Relaxed structures: Fd-3m C(100) on Pbca HfO2(001)

8 cells of C(100) on 1 of HfO2(001), with [011] along [100]; the film is strained by +0.1% and −1.0% in the plane and +0.1% along its normal. The learned potential PET-MAD placed the film on the substrate, for up to three pairs of terminations. DFT then relaxed up to 6 Å on each side of the interface, with the rest of the substrate held and the rest of the film rigid, and the same atoms of each slab alone.

The strained slab of Fd-3m C(100) alone (C128H16), relaxed in r2SCAN+rVV10:
144
Lattice="5.037 0 0 0 9.9676 0 0 0 28" pbc="T T F"
C 3.083 1.918 6.906
C 4.458 1.917 6.906
C 3.082 4.41 6.906
C 4.458 4.41 6.905
C 3.084 6.902 6.907
C 4.46 6.902 6.907
C 3.081 9.394 6.907
C 4.456 9.394 6.905
C 2.603 0.673 7.589
C 4.935 0.671 7.589
C 2.603 3.164 7.588
C 4.935 3.164 7.588
C 2.603 5.656 7.588
C 4.935 5.655 7.589
C 2.603 8.147 7.589
C 4.936 8.149 7.588
C 1.25 0.673 8.393
C 1.25 3.165 8.39
C 1.251 5.654 8.39
C 1.251 8.147 8.393
C 3.769 0.672 8.653
C 3.769 3.164 8.652
C 3.768 5.656 8.652
C 3.769 8.149 8.652
C 1.25 1.921 9.34
C 1.25 4.409 9.34
C 1.25 6.9 9.339
C 1.25 9.394 9.339
C 3.768 1.918 9.487
C 3.77 4.41 9.487
C 3.769 6.902 9.487
C 3.769 9.394 9.489
C 0.003 1.919 10.309
C 2.495 1.917 10.309
C 0.005 4.409 10.309
C 2.496 4.41 10.309
C 0.005 6.901 10.309
C 2.496 6.902 10.309
C 0.005 9.394 10.309
C 2.496 9.393 10.309
C 2.509 0.672 11.2
C 5.027 0.672 11.2
C 2.509 3.164 11.2
C 5.027 3.164 11.2
C 2.509 5.656 11.2
C 5.027 5.656 11.2
C 2.509 8.148 11.2
C 5.027 8.148 11.2
C 1.25 0.672 12.091
C 3.768 0.672 12.091
C 1.25 3.164 12.091
C 3.768 3.164 12.091
C 1.25 5.656 12.091
C 3.768 5.656 12.091
C 1.25 8.148 12.091
C 3.768 8.148 12.091
C 1.25 1.918 12.982
C 3.768 1.918 12.982
C 1.25 4.41 12.982
C 3.768 4.41 12.982
C 1.25 6.902 12.982
C 3.768 6.902 12.982
C 1.25 9.393 12.982
C 3.768 9.393 12.982
C 2.509 1.918 13.873
C 5.027 1.918 13.873
C 2.509 4.41 13.873
C 5.027 4.41 13.873
C 2.509 6.902 13.873
C 5.027 6.902 13.873
C 2.509 9.393 13.873
C 5.027 9.393 13.873
C 2.509 0.672 14.764
C 5.027 0.672 14.764
C 2.509 3.164 14.764
C 5.027 3.164 14.764
C 2.509 5.656 14.764
C 5.027 5.656 14.764
C 2.509 8.148 14.764
C 5.027 8.148 14.764
C 1.25 0.672 15.655
C 3.768 0.672 15.655
C 1.25 3.164 15.655
C 3.768 3.164 15.655
C 1.25 5.656 15.655
C 3.768 5.656 15.655
C 1.25 8.148 15.655
C 3.768 8.148 15.655
C 1.25 1.918 16.542
C 3.768 1.918 16.542
C 1.25 4.41 16.542
C 3.768 4.41 16.542
C 1.25 6.902 16.542
C 3.768 6.902 16.542
C 1.25 9.393 16.542
C 3.768 9.393 16.542
C 2.509 1.918 17.43
C 5.028 1.918 17.43
C 2.509 4.41 17.43
C 5.028 4.41 17.43
C 2.509 6.902 17.43
C 5.028 6.902 17.43
C 2.509 9.393 17.43
C 5.028 9.393 17.43
C 2.507 0.672 18.315
C 5.026 0.672 18.315
C 2.507 3.164 18.315
C 5.026 3.164 18.315
C 2.507 5.656 18.315
C 5.026 5.656 18.315
C 2.507 8.148 18.315
C 5.026 8.148 18.315
C 1.245 0.672 19.214
C 3.764 0.672 19.214
C 1.245 3.164 19.214
C 3.764 3.164 19.214
C 1.245 5.656 19.214
C 3.764 5.656 19.214
C 1.245 8.148 19.214
C 3.764 8.148 19.214
C 1.399 1.919 20.052
C 3.918 1.919 20.052
C 1.399 4.41 20.052
C 3.918 4.41 20.052
C 1.399 6.902 20.052
C 3.918 6.902 20.052
C 1.399 9.394 20.052
C 3.918 9.394 20.052
H 2.403 1.915 20.31
H 4.922 1.915 20.31
H 2.403 4.407 20.31
H 4.922 4.407 20.31
H 2.403 6.899 20.31
H 4.922 6.899 20.31
H 2.403 9.391 20.31
H 4.922 9.391 20.31
H 0.999 1.919 21.066
H 3.517 1.919 21.066
H 0.999 4.411 21.066
H 3.517 4.411 21.066
H 0.999 6.903 21.066
H 3.517 6.903 21.066
H 0.999 9.395 21.066
H 3.517 9.395 21.066
